Relaxed structures from a DFT study of F on S's site in free-standing monolayer GaS

They can include metastable forms and reference structures, such as a clean host or a free molecule. Learned potentials proposed many of the starting structures, and made any amorphous part.

A slab (FGa72S71, charge -1), relaxed in r2SCAN+rVV10:
144
Lattice="21.4627 0 0 -10.7314 18.5873 0 0 0 21" pbc="T T F"
S 8.881 17.53 8.13
S 0.024 2.038 8.204
S 5.388 5.169 8.229
S 8.968 5.163 8.241
S 3.578 8.271 8.216
S 7.171 8.264 8.225
S 10.756 8.257 8.243
S 1.769 11.351 8.24
S 5.355 11.357 8.208
S 8.953 11.358 8.218
S 12.534 11.353 8.245
S 3.546 14.446 8.223
S 7.127 14.439 8.198
S -0.027 14.451 8.246
S 10.732 14.459 8.215
S -8.924 17.55 8.153
S 1.763 17.55 8.239
S 5.332 17.541 8.22
S -5.379 17.566 8.247
S 17.91 2.046 8.253
S 3.566 2.093 8.276
S 7.153 2.073 8.251
S 10.737 2.064 8.251
S 14.321 2.059 8.258
S -1.76 5.138 8.266
S 16.128 5.143 8.27
S 1.8 5.159 8.281
S 12.548 5.156 8.258
S -3.565 8.232 8.282
S 14.332 8.246 8.268
S -0.001 8.251 8.255
S -5.366 11.345 8.271
S -1.803 11.349 8.257
S -7.163 14.455 8.256
S -3.595 14.454 8.252
S -1.809 17.556 8.252
Ga 3.537 0.004 9.303
Ga 7.133 0.006 9.326
Ga 1.733 3.073 9.344
Ga 5.365 3.112 9.326
Ga 8.948 3.099 9.32
Ga 12.537 3.088 9.329
Ga 16.14 3.068 9.338
Ga 3.6 6.209 9.3
Ga 7.174 6.201 9.303
Ga 10.758 6.192 9.32
Ga 14.347 6.175 9.341
Ga -1.783 9.281 9.341
Ga 1.785 9.282 9.315
Ga 5.37 9.297 9.287
Ga 8.961 9.299 9.299
Ga 12.542 9.291 9.326
Ga -7.154 12.396 9.334
Ga -3.584 12.391 9.335
Ga -0.016 12.384 9.321
Ga 3.566 12.382 9.296
Ga 7.149 12.387 9.28
Ga 10.738 12.404 9.296
Ga -8.96 15.536 9.296
Ga -5.383 15.5 9.323
Ga -1.811 15.489 9.324
Ga 1.768 15.483 9.309
Ga 5.347 15.479 9.285
Ga 8.92 15.505 9.254
Ga 10.701 18.506 9.281
Ga -0.016 18.584 9.322
Ga 3.564 18.573 9.313
Ga 7.148 18.559 9.299
Ga -1.737 3.063 9.394
Ga -3.534 6.153 9.365
Ga 0.002 6.186 9.357
Ga -5.344 9.277 9.35
Ga 3.481 0.044 11.743
Ga 21.167 0.25 11.698
Ga 7.188 6.21 11.74
Ga 3.647 6.276 11.729
Ga 5.386 9.322 11.723
Ga 8.967 9.307 11.735
Ga 3.564 12.381 11.733
Ga 7.15 12.39 11.715
Ga 10.74 12.416 11.732
Ga 1.762 15.483 11.747
Ga 5.339 15.465 11.723
Ga 8.909 15.493 11.691
Ga -9.017 15.632 11.737
Ga 3.551 18.571 11.749
Ga 7.11 0.012 11.762
Ga -1.453 2.575 11.809
Ga 5.375 3.128 11.763
Ga 8.95 3.102 11.757
Ga 12.542 3.085 11.765
Ga 16.169 3.055 11.775
Ga 1.867 3.251 11.796
Ga -3.465 6.073 11.803
Ga -0.006 6.153 11.797
Ga 10.765 6.195 11.757
Ga 14.361 6.169 11.778
Ga -5.333 9.267 11.787
Ga -1.783 9.277 11.778
Ga 1.783 9.283 11.754
Ga 12.546 9.295 11.763
Ga -7.168 12.425 11.77
Ga -3.591 12.397 11.773
Ga -0.02 12.386 11.758
Ga -5.405 15.517 11.759
Ga -1.821 15.493 11.762
Ga 7.105 18.534 11.751
Ga -0.028 18.584 11.759
S 14.322 2.043 12.827
S 17.919 1.986 12.836
S 3.586 2.104 12.841
S 7.156 2.08 12.834
S 10.733 2.063 12.831
S -1.7 4.972 12.8
S 5.405 5.2 12.823
S 8.968 5.172 12.824
S 12.545 5.154 12.836
S 1.901 5.302 12.839
S -3.546 8.204 12.84
S 14.325 8.246 12.845
S 0.007 8.256 12.844
S 3.617 8.318 12.821
S 7.174 8.282 12.802
S 10.746 8.266 12.823
S -5.377 11.361 12.84
S -1.802 11.359 12.842
S 1.778 11.357 12.818
S 5.369 11.371 12.804
S 8.948 11.374 12.798
S 12.513 11.368 12.828
S 3.55 14.439 12.807
S 7.13 14.434 12.785
S -7.217 14.518 12.807
S -3.613 14.471 12.837
S -0.027 14.456 12.827
S 10.707 14.485 12.783
S 1.755 17.543 12.826
S 5.309 17.508 12.818
S 8.867 17.484 12.809
S -5.433 17.588 12.817
S -1.826 17.561 12.831
S -9.113 17.728 12.761
F 0.405 2.84 12.87
S 16.138 5.123 12.852

A slab (FGa72S71, charge -1), relaxed in r2SCAN+rVV10:
144
Lattice="21.4627 0 0 -10.7314 18.5873 0 0 0 21" pbc="T T F"
S 17.87 2.033 8.089
S 0.016 2.071 8.126
S 7.156 2.069 8.139
S 10.73 2.062 8.13
S 14.3 2.055 8.127
S -1.765 5.151 8.125
S 5.388 5.175 8.135
S 8.966 5.171 8.136
S 12.542 5.166 8.144
S 3.58 8.263 8.135
S 7.173 8.275 8.134
S 10.755 8.272 8.148
S 1.77 11.34 8.149
S 5.361 11.359 8.125
S 8.957 11.373 8.139
S -0.029 14.441 8.145
S 3.546 14.437 8.125
S 7.138 14.451 8.12
S 10.734 14.478 8.147
S -1.814 17.55 8.15
S 1.756 17.54 8.127
S 5.327 17.533 8.113
S -8.939 17.577 8.113
S 8.901 17.551 8.075
S 3.564 2.095 8.206
S 1.807 5.14 8.208
S 16.12 5.152 8.155
S -3.571 8.235 8.19
S 0 8.242 8.162
S 14.326 8.26 8.171
S -1.805 11.342 8.162
S -5.373 11.353 8.187
S 12.53 11.37 8.167
S -7.173 14.471 8.186
S -3.6 14.45 8.161
S -5.383 17.565 8.16
Ga 3.55 0.011 9.241
Ga 7.133 0.008 9.227
Ga 5.379 3.116 9.226
Ga 8.949 3.101 9.206
Ga 12.525 3.091 9.205
Ga 16.119 3.064 9.198
Ga 19.657 3.075 9.247
Ga -3.53 6.145 9.247
Ga -0.003 6.169 9.248
Ga 3.601 6.202 9.223
Ga 7.175 6.207 9.206
Ga 10.756 6.201 9.214
Ga 14.34 6.183 9.23
Ga -1.782 9.275 9.246
Ga 1.785 9.273 9.227
Ga 5.372 9.298 9.202
Ga 8.961 9.31 9.211
Ga 12.539 9.303 9.237
Ga -3.583 12.388 9.246
Ga -0.017 12.376 9.225
Ga 3.564 12.377 9.205
Ga 7.151 12.397 9.199
Ga 10.737 12.421 9.224
Ga -5.38 15.504 9.242
Ga -1.811 15.484 9.225
Ga 1.765 15.477 9.204
Ga 5.342 15.477 9.19
Ga 8.923 15.522 9.188
Ga -8.963 15.554 9.238
Ga -0.019 18.583 9.208
Ga 3.555 18.573 9.193
Ga 7.132 18.572 9.189
Ga 10.699 18.57 9.233
Ga 1.734 3.067 9.304
Ga -5.349 9.281 9.26
Ga -7.156 12.409 9.257
Ga 8.967 3.103 11.642
Ga 12.53 3.089 11.641
Ga 16.124 3.053 11.635
Ga 7.193 6.217 11.643
Ga 5.385 9.316 11.638
Ga 8.968 9.318 11.648
Ga 3.561 12.373 11.642
Ga 7.151 12.403 11.634
Ga 1.76 15.474 11.642
Ga 5.332 15.464 11.627
Ga 8.915 15.527 11.625
Ga 7.082 18.543 11.641
Ga -0.026 18.583 11.645
Ga 3.539 18.57 11.63
Ga 3.508 0.049 11.68
Ga 7.121 0.011 11.666
Ga 21.151 0.369 11.652
Ga 19.867 2.63 11.667
Ga 5.429 3.128 11.657
Ga -3.46 6.04 11.688
Ga 0.01 6.118 11.687
Ga 3.641 6.247 11.652
Ga 10.766 6.203 11.65
Ga 14.355 6.177 11.666
Ga -5.333 9.259 11.696
Ga -1.78 9.258 11.682
Ga 1.783 9.263 11.666
Ga 12.544 9.306 11.674
Ga -7.168 12.435 11.693
Ga -3.586 12.387 11.683
Ga -0.019 12.373 11.663
Ga 10.739 12.437 11.66
Ga -5.395 15.515 11.678
Ga -1.817 15.484 11.663
Ga -9.02 15.664 11.678
Ga 1.903 3.177 11.767
S 14.297 2.043 12.706
S 17.844 1.995 12.726
S 7.198 2.079 12.735
S 10.741 2.062 12.718
S -1.681 4.909 12.695
S 16.13 5.114 12.728
S 5.422 5.197 12.731
S 8.976 5.173 12.716
S 12.545 5.154 12.722
S -3.541 8.174 12.735
S 0.003 8.22 12.744
S 3.615 8.3 12.734
S 7.179 8.285 12.713
S 10.747 8.27 12.728
S -1.798 11.339 12.748
S 1.776 11.341 12.725
S 5.368 11.371 12.715
S 8.948 11.384 12.717
S 12.513 11.377 12.748
S -0.024 14.445 12.727
S 3.545 14.434 12.711
S -7.214 14.531 12.73
S -3.602 14.461 12.747
S 7.129 14.454 12.7
S 10.704 14.507 12.719
S 1.752 17.539 12.713
S 5.293 17.511 12.71
S 8.859 17.539 12.722
S -5.407 17.58 12.74
S -1.814 17.554 12.726
S -9.114 17.772 12.689
S 3.691 2.102 12.762
S 1.888 5.262 12.761
S 14.322 8.245 12.75
S -5.373 11.355 12.752
F 0.666 2.514 12.925

A slab (FGa72S71, charge -1), relaxed in HSE06:
144
Lattice="21.5908 0 0 -10.7954 18.6982 0 0 0 21" pbc="T T F"
S 8.937 17.636 8.138
S 0.031 2.055 8.215
S 7.198 2.087 8.247
S 10.802 2.078 8.245
S 5.422 5.203 8.227
S 9.022 5.197 8.236
S 3.601 8.324 8.214
S 7.215 8.318 8.222
S 10.821 8.31 8.238
S 1.782 11.422 8.236
S 5.389 11.429 8.207
S 9.007 11.43 8.219
S 12.608 11.425 8.244
S -3.616 14.544 8.248
S -0.025 14.54 8.24
S 3.569 14.535 8.222
S 7.172 14.529 8.204
S 10.796 14.55 8.222
S 5.367 17.648 8.225
S -8.98 17.659 8.165
S -5.412 17.673 8.248
S -1.82 17.664 8.248
S 1.775 17.656 8.236
S 3.592 2.106 8.276
S 14.407 2.072 8.254
S 18.017 2.058 8.253
S -1.768 5.169 8.268
S 1.814 5.195 8.278
S 12.624 5.189 8.251
S 16.226 5.175 8.267
S -3.585 8.283 8.277
S 0 8.301 8.252
S 14.418 8.298 8.262
S -5.398 11.417 8.265
S -1.813 11.419 8.25
S -7.207 14.546 8.257
Ga 3.561 0.008 9.301
Ga 7.177 0.009 9.315
Ga 10.78 -0.001 9.308
Ga 1.755 3.101 9.34
Ga 5.401 3.133 9.316
Ga 9.004 3.12 9.306
Ga 12.613 3.109 9.314
Ga 16.235 3.088 9.328
Ga 0.005 6.224 9.349
Ga 7.218 6.241 9.291
Ga 10.824 6.232 9.306
Ga 14.434 6.214 9.325
Ga 3.624 6.251 9.29
Ga -5.375 9.335 9.334
Ga -1.793 9.338 9.327
Ga 1.796 9.341 9.303
Ga 12.618 9.349 9.312
Ga 5.404 9.356 9.276
Ga 9.016 9.357 9.289
Ga -7.195 12.474 9.323
Ga -3.604 12.467 9.32
Ga -0.016 12.461 9.307
Ga 3.588 12.459 9.286
Ga 7.193 12.464 9.274
Ga 10.803 12.481 9.29
Ga -9.012 15.631 9.295
Ga -5.414 15.595 9.315
Ga -1.821 15.584 9.311
Ga 1.779 15.578 9.298
Ga 5.379 15.573 9.28
Ga 8.974 15.601 9.255
Ga 10.764 18.623 9.286
Ga 3.586 18.687 9.303
Ga 7.193 18.673 9.298
Ga -1.749 3.082 9.388
Ga -3.553 6.192 9.354
Ga 21.28 0.244 11.73
Ga 3.671 6.319 11.743
Ga 5.42 9.38 11.736
Ga 9.022 9.364 11.749
Ga 3.586 12.457 11.747
Ga 7.193 12.465 11.733
Ga 10.804 12.492 11.75
Ga 5.37 15.558 11.742
Ga 8.96 15.584 11.716
Ga 3.503 0.047 11.765
Ga 7.154 0.014 11.775
Ga 10.769 -0.001 11.769
Ga -1.48 2.583 11.823
Ga 5.415 3.15 11.776
Ga 9.007 3.123 11.767
Ga 12.616 3.105 11.774
Ga 16.259 3.073 11.789
Ga 1.895 3.282 11.815
Ga -3.486 6.112 11.816
Ga -0.004 6.191 11.814
Ga 10.83 6.234 11.766
Ga 14.447 6.208 11.786
Ga 7.233 6.251 11.752
Ga -5.365 9.324 11.795
Ga -1.793 9.333 11.788
Ga 1.795 9.341 11.766
Ga 12.622 9.353 11.773
Ga -7.21 12.501 11.783
Ga -3.611 12.473 11.782
Ga -0.019 12.462 11.768
Ga -5.437 15.612 11.775
Ga -1.831 15.587 11.772
Ga 1.772 15.576 11.759
Ga -9.07 15.725 11.76
Ga 7.147 18.645 11.776
Ga 3.57 18.683 11.763
S 7.205 2.095 12.839
S 10.798 2.077 12.833
S 14.401 2.057 12.832
S -1.712 5.008 12.806
S 5.441 5.236 12.827
S 9.024 5.205 12.826
S 12.62 5.187 12.837
S -3.567 8.258 12.842
S 0.008 8.308 12.847
S 7.219 8.333 12.807
S 10.813 8.317 12.826
S 14.411 8.298 12.845
S 3.64 8.373 12.827
S -5.407 11.431 12.841
S -1.812 11.428 12.842
S 1.789 11.427 12.821
S 5.401 11.439 12.811
S 9.002 11.441 12.806
S 12.59 11.437 12.833
S -0.027 14.543 12.829
S 3.569 14.526 12.815
S 7.169 14.519 12.798
S -7.257 14.604 12.816
S -3.632 14.559 12.839
S 10.771 14.571 12.797
S 1.764 17.648 12.83
S 5.335 17.613 12.828
S 8.91 17.581 12.835
S -5.462 17.695 12.825
S -1.835 17.667 12.834
S -9.164 17.831 12.775
S 18.011 1.998 12.851
S 3.619 2.121 12.851
F 0.424 2.858 12.862
S 16.232 5.155 12.854
S 1.917 5.343 12.851

A slab (FGa72S71, charge -1), relaxed in HSE06:
144
Lattice="21.5908 0 0 -10.7954 18.6982 0 0 0 21" pbc="T T F"
S 17.976 2.045 8.075
S 0.025 2.088 8.12
S 7.201 2.082 8.134
S 10.795 2.074 8.124
S 14.385 2.066 8.118
S -1.773 5.182 8.117
S 5.423 5.207 8.13
S 9.02 5.203 8.13
S 12.617 5.196 8.134
S 16.217 5.183 8.142
S 3.604 8.315 8.13
S 7.217 8.325 8.128
S 10.819 8.322 8.138
S 1.783 11.41 8.143
S 5.393 11.428 8.12
S 9.01 11.442 8.131
S -0.027 14.529 8.14
S 3.569 14.525 8.121
S 7.18 14.538 8.113
S 10.798 14.566 8.137
S 1.768 17.645 8.122
S 5.359 17.638 8.107
S -8.992 17.684 8.107
S -1.823 17.656 8.144
S 8.954 17.656 8.062
S 3.588 2.11 8.205
S 1.821 5.171 8.206
S -3.59 8.285 8.175
S 0.004 8.292 8.154
S 14.412 8.31 8.155
S -5.403 11.422 8.171
S -1.813 11.412 8.151
S 12.605 11.439 8.154
S -3.618 14.539 8.151
S -7.213 14.56 8.172
S -5.413 17.672 8.153
Ga 3.573 0.012 9.228
Ga 7.178 0.008 9.213
Ga 5.415 3.136 9.213
Ga 9.004 3.12 9.192
Ga 12.601 3.11 9.189
Ga 16.216 3.083 9.178
Ga 19.775 3.09 9.226
Ga -3.55 6.183 9.225
Ga -0.001 6.207 9.233
Ga 3.626 6.242 9.21
Ga 7.22 6.245 9.193
Ga 10.821 6.239 9.197
Ga 14.426 6.221 9.208
Ga -5.379 9.338 9.234
Ga -1.791 9.331 9.225
Ga 1.797 9.33 9.212
Ga 5.406 9.355 9.188
Ga 9.016 9.366 9.195
Ga 12.616 9.359 9.214
Ga -7.197 12.485 9.233
Ga -3.603 12.463 9.224
Ga -0.015 12.451 9.21
Ga 3.587 12.453 9.193
Ga 7.195 12.472 9.185
Ga 10.802 12.496 9.204
Ga -9.015 15.646 9.219
Ga -5.41 15.598 9.224
Ga -1.82 15.577 9.21
Ga 1.777 15.57 9.192
Ga 5.375 15.57 9.177
Ga 8.977 15.615 9.171
Ga -0.017 18.695 9.195
Ga 3.577 18.684 9.179
Ga 7.176 18.684 9.17
Ga 10.761 18.684 9.214
Ga 1.75 3.089 9.299
Ga 12.606 3.108 11.648
Ga 16.219 3.071 11.64
Ga 5.419 9.374 11.649
Ga 7.195 12.478 11.644
Ga 5.365 15.558 11.638
Ga 8.968 15.62 11.632
Ga 3.562 18.682 11.64
Ga 7.127 18.655 11.649
Ga 3.533 0.049 11.69
Ga 7.168 0.011 11.675
Ga 21.272 0.364 11.658
Ga 19.975 2.645 11.672
Ga 5.469 3.149 11.668
Ga 9.024 3.123 11.652
Ga -3.482 6.08 11.688
Ga 0.011 6.158 11.695
Ga 10.832 6.242 11.657
Ga 14.442 6.215 11.668
Ga 3.666 6.289 11.663
Ga 7.238 6.256 11.654
Ga -5.364 9.316 11.694
Ga -1.79 9.314 11.685
Ga 1.795 9.322 11.675
Ga 9.023 9.375 11.656
Ga 12.621 9.363 11.675
Ga -0.018 12.448 11.671
Ga 3.584 12.449 11.654
Ga -7.208 12.51 11.693
Ga -3.606 12.463 11.685
Ga 10.805 12.512 11.664
Ga -5.426 15.608 11.684
Ga -1.825 15.577 11.671
Ga 1.772 15.567 11.654
Ga -9.071 15.756 11.683
Ga -0.023 18.694 11.656
Ga 1.927 3.204 11.789
S 17.945 2.006 12.727
S 7.247 2.091 12.738
S 10.808 2.075 12.72
S 14.383 2.057 12.705
S -1.695 4.945 12.688
S 16.227 5.146 12.721
S 5.458 5.231 12.734
S 9.033 5.205 12.717
S 12.622 5.187 12.719
S -3.563 8.226 12.727
S 0.003 8.273 12.742
S 7.225 8.337 12.715
S 10.815 8.321 12.725
S 14.41 8.296 12.742
S 3.639 8.355 12.737
S -5.404 11.423 12.743
S -1.809 11.408 12.744
S 1.788 11.411 12.726
S 5.403 11.441 12.718
S 12.59 11.446 12.741
S 9.004 11.453 12.716
S -3.622 14.547 12.744
S -0.023 14.532 12.729
S 3.568 14.522 12.715
S 7.173 14.541 12.701
S -7.254 14.616 12.725
S 10.77 14.594 12.715
S 1.765 17.644 12.717
S 5.327 17.618 12.71
S 8.908 17.641 12.726
S -5.435 17.684 12.74
S -1.822 17.659 12.728
S -9.164 17.872 12.684
S 3.724 2.113 12.766
S 1.903 5.304 12.765
F 0.689 2.542 12.938

A slab (FGa72S71, charge -2, net moment 1 μB), relaxed in r2SCAN+rVV10:
144
Lattice="21.4627 0 0 -10.7314 18.5873 0 0 0 21" pbc="T T F"
S 17.859 2.037 7.786
S 8.886 17.529 7.774
S -8.895 17.551 7.797
S 0.03 2.026 7.871
S 7.159 2.069 7.899
S 10.738 2.066 7.901
S 14.312 2.065 7.894
S -1.772 5.152 7.902
S 5.356 5.169 7.919
S 8.946 5.166 7.911
S 12.532 5.164 7.903
S 16.119 5.161 7.912
S -3.572 8.246 7.937
S -0.005 8.229 7.947
S 3.556 8.225 7.938
S 7.15 8.258 7.91
S 10.737 8.262 7.904
S 14.317 8.259 7.912
S -1.795 11.346 7.918
S 1.773 11.333 7.919
S 5.346 11.335 7.897
S -5.368 11.356 7.915
S 8.941 11.357 7.89
S 12.523 11.362 7.899
S -0.013 14.445 7.904
S 3.554 14.435 7.889
S 7.13 14.432 7.869
S -7.157 14.461 7.901
S -3.582 14.453 7.901
S 10.73 14.467 7.875
S 1.771 17.546 7.887
S 5.336 17.535 7.866
S -5.36 17.562 7.896
S -1.796 17.554 7.905
S 3.559 2.088 7.983
S 1.767 5.084 8.06
Ga 17.891 0.007 8.917
Ga 5.354 15.484 8.946
Ga 8.924 15.525 8.919
Ga -8.953 15.554 8.947
Ga 10.713 18.507 8.947
Ga 7.141 0.007 8.981
Ga 19.669 3.032 8.99
Ga 5.366 3.098 9
Ga 8.945 3.091 8.977
Ga 12.538 3.092 8.974
Ga 16.154 3.067 8.954
Ga -3.531 6.156 9.016
Ga 3.559 6.156 9.042
Ga 7.144 6.189 8.987
Ga 10.743 6.193 8.977
Ga 14.337 6.183 8.981
Ga -5.353 9.289 8.995
Ga -1.785 9.276 9.008
Ga 1.77 9.265 9.012
Ga 5.346 9.273 8.985
Ga 8.943 9.297 8.972
Ga 12.53 9.299 8.977
Ga -7.156 12.41 8.98
Ga -3.581 12.392 8.984
Ga -0.011 12.38 8.986
Ga 3.563 12.377 8.974
Ga 7.14 12.385 8.957
Ga 10.73 12.416 8.957
Ga -5.374 15.504 8.971
Ga -1.8 15.488 8.976
Ga 1.778 15.484 8.966
Ga -7.177 18.584 8.981
Ga -0.004 18.585 8.971
Ga 3.575 18.58 8.953
Ga -0.029 6.151 9.071
Ga 1.691 2.988 9.192
Ga 7.128 0.013 11.42
Ga 10.729 0.001 11.408
Ga 14.312 0 11.388
Ga 17.892 0.021 11.371
Ga 3.516 0.063 11.422
Ga 21.235 0.314 11.381
Ga -1.319 2.754 11.38
Ga 5.374 3.101 11.426
Ga 8.962 3.092 11.413
Ga 12.567 3.091 11.409
Ga 16.234 3.064 11.396
Ga 7.153 6.195 11.424
Ga 10.752 6.194 11.412
Ga 14.351 6.179 11.416
Ga -5.352 9.298 11.43
Ga -1.792 9.289 11.446
Ga 1.77 9.277 11.449
Ga 5.354 9.289 11.421
Ga 8.949 9.306 11.408
Ga 12.533 9.305 11.413
Ga -7.174 12.446 11.415
Ga -3.589 12.407 11.421
Ga -0.012 12.391 11.424
Ga 3.567 12.389 11.411
Ga 7.144 12.396 11.392
Ga 10.732 12.433 11.392
Ga -5.392 15.523 11.408
Ga -1.805 15.496 11.413
Ga 1.781 15.492 11.404
Ga 5.361 15.492 11.383
Ga 8.927 15.537 11.356
Ga -9.007 15.659 11.385
Ga -3.483 6.121 11.459
Ga -0.041 6.154 11.509
Ga 3.566 6.173 11.472
Ga 1.508 3.052 11.707
S 18.009 2.048 12.441
S 7.142 14.451 12.447
S 10.715 14.501 12.437
S 5.353 17.549 12.445
S -9.076 17.719 12.433
S 3.641 2.093 12.485
S 7.191 2.071 12.495
S 10.763 2.066 12.479
S 14.363 2.061 12.453
S -1.768 5.074 12.535
S 16.122 5.134 12.479
S 5.395 5.17 12.52
S 8.962 5.166 12.482
S 12.541 5.161 12.483
S -3.581 8.254 12.498
S -0.015 8.283 12.535
S 3.583 8.273 12.515
S 7.165 8.273 12.485
S 10.739 8.268 12.48
S 14.313 8.259 12.487
S -5.387 11.387 12.487
S -1.804 11.376 12.501
S 1.782 11.368 12.496
S 5.362 11.361 12.48
S 8.946 11.378 12.466
S 12.51 11.379 12.477
S -7.208 14.527 12.455
S -3.598 14.475 12.485
S -0.01 14.465 12.483
S 3.569 14.458 12.47
S 8.89 17.534 12.463
S -5.395 17.572 12.48
S -1.797 17.561 12.48
S 1.785 17.555 12.474
S 1.794 5.222 12.582
F 0.887 2.253 13.226

A slab (FGa72S71, charge +1), relaxed in HSE06:
144
Lattice="21.5908 0 0 -10.7954 18.6982 0 0 0 21" pbc="T T F"
S 0.01 2.072 8.134
S 3.627 2.066 8.199
S 7.208 2.075 8.25
S 17.967 2.072 8.204
S -1.807 5.219 8.204
S 1.807 5.204 8.209
S 16.181 5.201 8.247
S 0.005 8.316 8.241
S -7.189 14.535 8.25
S -8.972 17.641 8.199
S -5.377 17.647 8.231
S 8.992 17.648 8.209
S 5.395 17.653 8.241
S 10.799 2.077 8.26
S 14.389 2.078 8.253
S 5.404 5.195 8.253
S 8.997 5.195 8.264
S 12.589 5.196 8.262
S -3.601 8.314 8.253
S 3.605 8.306 8.264
S 7.199 8.31 8.269
S 10.793 8.312 8.269
S 14.389 8.314 8.262
S -5.395 11.424 8.26
S -1.793 11.424 8.256
S 1.808 11.424 8.259
S 5.404 11.423 8.272
S 8.998 11.425 8.269
S 12.595 11.426 8.264
S -3.587 14.535 8.252
S 0.01 14.538 8.258
S 3.605 14.538 8.259
S 7.204 14.54 8.264
S 10.798 14.537 8.253
S -1.786 17.654 8.252
S 1.805 17.656 8.256
Ga -1.786 3.109 9.132
Ga 1.812 3.107 9.189
Ga -10.781 18.692 9.189
Ga 5.412 3.114 9.302
Ga 9.002 3.117 9.325
Ga 12.589 3.12 9.325
Ga 16.178 3.126 9.3
Ga 0.007 6.24 9.277
Ga 3.606 6.228 9.313
Ga 7.203 6.234 9.33
Ga 10.791 6.236 9.333
Ga 14.379 6.242 9.325
Ga 17.976 6.242 9.3
Ga 5.403 9.347 9.336
Ga 8.997 9.349 9.337
Ga -1.796 9.351 9.316
Ga 1.805 9.35 9.321
Ga 12.59 9.351 9.333
Ga 16.187 9.352 9.326
Ga -7.194 12.461 9.325
Ga -3.592 12.461 9.323
Ga 0.007 12.462 9.325
Ga 3.603 12.463 9.331
Ga 7.202 12.462 9.336
Ga 10.797 12.46 9.33
Ga -8.987 15.571 9.302
Ga -5.385 15.573 9.31
Ga -1.79 15.576 9.321
Ga 1.806 15.577 9.325
Ga 5.4 15.576 9.321
Ga 9.004 15.578 9.313
Ga -7.175 18.686 9.272
Ga -3.584 18.692 9.31
Ga 0.007 18.695 9.323
Ga 3.599 18.695 9.316
Ga 7.195 18.689 9.277
Ga 1.857 3.085 11.645
Ga 19.576 3.241 11.586
Ga -10.74 18.664 11.645
Ga 18.005 0.004 11.736
Ga 0.003 6.22 11.736
Ga -7.172 18.684 11.735
Ga 5.401 3.113 11.768
Ga 8.996 3.116 11.788
Ga 12.59 3.121 11.788
Ga 16.166 3.135 11.769
Ga 3.59 6.2 11.78
Ga 7.196 6.231 11.793
Ga 10.789 6.235 11.796
Ga 14.376 6.243 11.788
Ga 17.963 6.248 11.769
Ga -1.792 9.342 11.777
Ga 1.801 9.339 11.783
Ga 5.397 9.338 11.799
Ga 8.995 9.35 11.8
Ga 12.589 9.354 11.796
Ga 16.187 9.351 11.788
Ga -7.197 12.466 11.788
Ga -3.592 12.46 11.785
Ga 0.008 12.459 11.787
Ga 3.604 12.462 11.793
Ga 7.206 12.472 11.799
Ga 10.796 12.467 11.793
Ga -8.992 15.581 11.768
Ga -5.386 15.575 11.772
Ga -1.79 15.577 11.783
Ga 1.809 15.578 11.787
Ga 5.408 15.585 11.782
Ga 9.021 15.606 11.78
Ga -3.587 18.692 11.772
Ga 0.009 18.696 11.785
Ga 3.608 18.696 11.777
F 0.233 1.943 12.174
S 3.557 2.06 12.811
S 7.183 2.07 12.842
S 14.408 2.078 12.848
S 18.037 2.091 12.816
S -1.789 5.149 12.816
S 1.748 5.091 12.806
S 5.385 5.176 12.849
S 16.19 5.196 12.847
S -3.592 8.298 12.848
S 0.001 8.271 12.834
S 3.584 8.273 12.849
S -1.793 11.412 12.85
S -3.594 14.54 12.847
S -7.197 14.559 12.842
S 7.222 14.575 12.849
S 10.805 14.563 12.849
S -9.002 17.704 12.811
S -5.399 17.66 12.831
S -1.794 17.657 12.847
S 1.815 17.661 12.849
S 5.432 17.678 12.834
S 9.06 17.755 12.806
S 10.797 2.075 12.854
S 8.99 5.189 12.86
S 12.592 5.194 12.859
S 7.194 8.303 12.866
S 10.794 8.311 12.864
S 14.393 8.313 12.86
S -5.395 11.427 12.854
S 1.804 11.412 12.854
S 5.402 11.424 12.86
S 9.001 11.433 12.866
S 12.596 11.435 12.86
S 0.009 14.538 12.851
S 3.614 14.547 12.854
